Relaxed surfaces of Mg3K6As4S13 (R3c)

Miller indices refer to the conventional cell with roughly a = 20.2 Å, c = 12.4 Å. A slab's termination, or an adsorbate's site, needn't be the most stable one. Unless it was free, the lattice is the bulk crystal's, which may come from another functional.

A (11-20) slab (16 As, 24 K, 12 Mg and 52 S atoms), relaxed in r2SCAN with the first 66 atoms held:
104
Lattice="12.3014 0 0 -4.2414 11.7702 0 0 0 35.9138" pbc="T T F"
As 1.544 11.286 12.14
S 5.312 1.716 12.352
S 3.767 11.292 12.515
S -0.175 6.429 12.755
K 6.092 8.684 12.757
As -0.239 0.662 12.946
S -0.955 2.65 12.946
As -2.359 6.547 12.946
S -3.076 8.535 12.946
S 1.946 0.543 13.136
K 8.213 2.799 13.134
S 5.888 5.407 13.377
S 3.191 7.601 13.539
As 3.665 5.401 13.751
Mg 0.884 8.11 14.202
S 0.86 10.547 14.153
S 7.007 11.233 14.595
S 9.439 5.46 14.786
K 0.154 4.328 15.361
Mg 7.108 5.92 15.419
K 4.215 1.558 15.494
K -2.274 10.102 15.549
K 3.858 10.295 15.563
S 5.99 7.962 16.139
S -0.134 7.67 16.368
Mg 11.276 0.773 16.675
S 1.284 1.532 16.799
As 7.861 2.48 17.115
S 10.079 2.787 17.347
S 7.136 4.59 17.481
K 3.98 5.906 17.802
S -0.168 10.823 17.84
As 7.052 8.838 17.92
As 0.901 8.838 17.994
K 10.131 5.906 18.111
S 5.982 10.823 18.074
S 0.985 4.59 18.433
S 3.928 2.787 18.567
As 1.71 2.48 18.799
S 7.435 1.532 19.114
Mg 5.126 0.773 19.238
S 6.016 7.67 19.546
S -0.161 7.962 19.775
K 10.366 1.558 20.42
K 3.877 10.102 20.364
K -2.293 10.295 20.351
Mg 0.957 5.92 20.495
K 6.305 4.328 20.553
S 3.288 5.46 21.128
S 0.856 11.233 21.319
Mg 7.035 8.11 21.711
S 7.011 10.547 21.76
As 9.816 5.401 22.163
S 9.342 7.601 22.374
S -0.263 5.407 22.537
S 8.097 0.543 22.777
K 2.062 2.799 22.78
As 5.912 0.662 22.968
S 5.196 2.65 22.968
As 3.791 6.547 22.968
S 3.075 8.535 22.968
S 5.976 6.429 23.159
K -0.059 8.684 23.156
S -2.384 11.292 23.399
S 11.463 1.716 23.562
As 7.695 11.286 23.773
K 0.213 0.527 7.882
S 8.328 5.133 8.043
S 8.427 9.077 8.292
S 5.349 10.593 8.462
Mg 9.673 7.005 9.049
S -0.4 7.479 9.072
S 2.428 1.904 9.314
K 5.181 3.553 9.421
As 9.445 3.837 9.356
As 6.698 9.274 9.538
S 8.025 2.238 9.771
K 0.362 4.456 10.147
K -1.475 10.298 10.384
Mg 9.095 0.192 10.478
K 2.149 7.753 10.537
S 7.232 11.523 10.964
S 8.919 5.632 11.145
Mg 2.97 2.163 11.56
S 3.025 4.651 11.735
S 9.176 4.651 24.178
Mg 9.121 2.163 24.354
S 2.768 5.632 24.769
S 1.082 11.523 24.949
Mg 2.944 0.192 25.436
K 8.299 7.753 25.377
K 4.675 10.298 25.53
K 6.513 4.456 25.767
S 1.874 2.238 26.143
As 0.547 9.274 26.375
K -0.97 3.553 26.493
S 8.578 1.904 26.6
As 3.294 3.837 26.558
S 5.75 7.479 26.842
Mg 3.523 7.005 26.865
S -0.801 10.593 27.452
S 2.277 9.077 27.621
S 2.177 5.133 27.871
K 6.364 0.527 28.032

A (02-21) slab (16 As, 24 K, 12 Mg and 52 S atoms), relaxed in r2SCAN with the first 45 atoms held:
104
Lattice="14.2653 0 0 0.1823 14.2642 0 0 0 29.675" pbc="T T F"
S 1.989 11.238 11.991
S 2.437 4.992 12.174
S 4.518 8.949 12.214
As 11.276 10.002 12.345
As 10.002 4.016 12.397
K 3.658 14.037 12.733
K 7.133 6.778 12.861
K 14.149 7.144 12.939
K 7.122 10.71 12.878
Mg 14.324 12.376 12.94
Mg 7.009 1.678 12.986
K 14.082 3.213 13.001
K 10.674 14.119 13.098
As 3.887 3.837 13.352
As 3.012 9.964 13.543
S 9.728 8.998 13.638
S 11.55 5.03 13.696
S 9.006 2.707 13.933
S 12.31 11.32 13.863
S 2.705 2.403 14.522
S 4.344 11.495 14.541
S 5.122 5.057 14.557
Mg 10.666 7.055 14.763
S 6.07 0.578 14.943
S 1.043 13.417 14.912
S 6.363 8.6 15.469
S 0.655 5.456 15.557
S 8.68 5.984 15.74
S 12.663 8.015 15.78
As 13.62 0.495 15.911
As 7.801 13.561 15.963
K 3.474 7.089 16.298
K 0.192 10.595 16.444
K 10.526 10.657 16.427
K 10.8 3.403 16.505
Mg 1.768 3.511 16.506
K 6.868 3.387 16.566
Mg 5.425 10.598 16.552
K 3.647 14.104 16.664
As 7.544 7.448 16.918
As 13.66 6.496 17.109
S 12.779 13.223 17.204
S 8.653 0.831 17.262
S 0.686 1.512 17.429
S 6.479 12.581 17.498
S 7.957 5.775 7.671
S 13.392 7.83 7.764
S 12.965 1.166 8.168
S 5.657 0.986 8.481
S 1.55 13.037 8.52
As 6.728 7.215 8.7
As 0.476 6.467 8.769
K 10.739 6.639 8.805
S 6.767 11.935 9.029
K 3.459 3.249 9.173
K 10.458 14.105 9.267
K 14.084 10.399 9.361
K 3.842 10.647 9.406
As 0.047 0.071 9.514
K 7.418 3.349 9.52
Mg 13.16 2.987 9.823
Mg 8.395 10.448 9.837
As 6.099 13.88 10.113
S 5.528 5.86 10.151
S 1.545 7.917 10.229
S 8.255 8.145 10.238
S 13.328 5.343 10.257
S 1.005 1.713 10.614
S 13.173 13.233 10.928
Mg 3.579 6.942 11.089
S 7.846 0.366 11.154
S 11.269 2.433 11.392
S 9.932 11.528 11.36
S 4.998 2.596 11.936
S 5.978 6.264 18.153
S 8.754 8.609 18.18
S 0.886 7.923 18.253
Mg 10.871 14.196 18.302
S 2.718 4.452 18.644
S 4.496 9.921 18.728
S 11.96 9.435 18.919
As 3.414 2.431 19.138
S 9.106 4.243 19.21
S 11.657 1.88 19.339
As 3.543 11.849 19.37
Mg 6.845 4.54 19.625
S 9.97 12.291 19.595
Mg 14.175 9.76 19.834
K 13.977 3.789 19.924
K 7.45 0.095 19.977
K 14.212 13.887 20.047
K 3.347 7.409 20.08
K 7.31 10.571 20.109
K 10.487 6.899 20.283
S 5.406 2.669 20.418
As 11.155 10.672 20.565
S 1.821 11.15 20.567
As 10.214 2.905 20.792
S 2.149 1.789 20.903
S 4.97 12.633 21.081
Mg 4.141 0.611 21.309
S 12.999 11.27 21.532
S 11.512 4.33 21.768
S 9.822 9.617 21.826

A (10-11) slab (16 As, 24 K, 12 Mg and 52 S atoms), relaxed in r2SCAN with the first 62 atoms held:
104
Lattice="12.3014 0 0 -4.03 11.6225 0 0 0 36.1752" pbc="T T F"
S 1.952 1.72 12.198
S 8.103 1.922 12.317
S 5.196 7.301 12.822
K 5.998 4.262 12.855
K -0.172 4.153 13.014
K 2.062 7.388 13.046
Mg 5.126 11.468 13.091
K -1.936 10.051 13.171
S 7.435 11.19 13.809
S 9.132 5.241 13.945
S 2.977 4.512 14.313
Mg 3.005 2.055 14.389
As 1.71 10.982 14.786
S 5.314 1.564 14.981
S 3.928 11.027 15.168
S -0.263 6.277 15.418
K 6.305 8.534 15.492
As 11.891 0.812 15.639
As 9.816 6.602 15.602
K 8.245 2.676 15.665
S 1.807 0.457 15.786
S 5.976 5.223 15.984
As 3.791 5.327 16.182
S 3.288 7.465 16.177
S 0.985 10.229 16.791
Mg 0.957 7.778 16.894
S 7.136 11.051 17.273
S 9.342 5.306 17.392
K -0.059 4.083 17.93
S 3.075 4.321 17.897
K 4.184 1.389 18.121
K -2.171 9.84 18.089
Mg 7.035 5.62 18.166
K 3.98 10.106 18.245
S 6.016 7.71 18.884
S -0.161 7.365 19.02
S 1.167 1.311 19.388
Mg 11.138 0.533 19.464
As 7.695 2.234 19.861
S 9.918 2.553 20.056
S 7.011 4.344 20.243
S -0.134 10.45 20.492
K 3.877 5.773 20.566
K 10.008 5.687 20.74
As 0.901 8.457 20.676
As 7.052 8.521 20.714
S 5.99 10.5 20.861
S 0.856 4.377 21.058
As 1.671 2.348 21.257
S 3.855 2.572 21.252
S 7.221 1.302 21.866
Mg 4.914 0.473 21.969
S 5.982 7.382 22.348
S -0.168 7.585 22.467
S 0.954 1.341 22.972
K -2.274 9.925 23.005
K 10.122 1.428 23.195
Mg 0.884 5.508 23.241
K 3.858 9.815 23.164
K 6.124 4.091 23.32
S 3.193 5.23 23.958
S 0.86 10.903 24.095
K 4.002 10.076 8.152
S 2.463 2.173 8.776
Mg 4.354 0.783 8.994
S 6.721 1.242 8.976
S 5.582 7.334 9.239
As -0.139 8.258 9.741
S 2.094 8.557 10.103
S -0.704 10.445 10.077
As 8.438 2.446 10.158
S 7.904 4.597 10.184
Mg 3.528 6.611 10.223
K -3.759 11.609 10.222
As 3.153 2.983 10.755
S 1.996 4.898 10.754
S 5.356 10.386 10.904
As 6.098 8.319 11.131
S 8.259 8.427 11.208
K 2.033 11.28 11.602
Mg 9.195 6.186 11.653
S -0.832 7.311 11.672
Mg 6.971 7.699 24.567
S 7.053 10.159 24.658
As 9.659 4.921 25.212
S 7.943 0.478 25.303
As 5.758 1.06 25.31
S -0.402 5.096 25.313
S 9.213 7.123 25.387
K 2.586 2.178 25.607
K -0.143 8.572 25.948
S -0.584 1.702 25.954
As 3.43 6.314 25.959
S 5.731 6.26 26.064
As 7.738 11.207 26.503
Mg 9.394 1.58 26.869
S -2.638 10.56 27.102
S 5.029 0.703 27.313
S 9.146 4.058 27.298
S 2.955 4.808 27.499
K 5.846 3.683 27.803
K 7.575 8.128 27.996
K 0.006 3.978 28.11
S 6.252 11.126 28.102
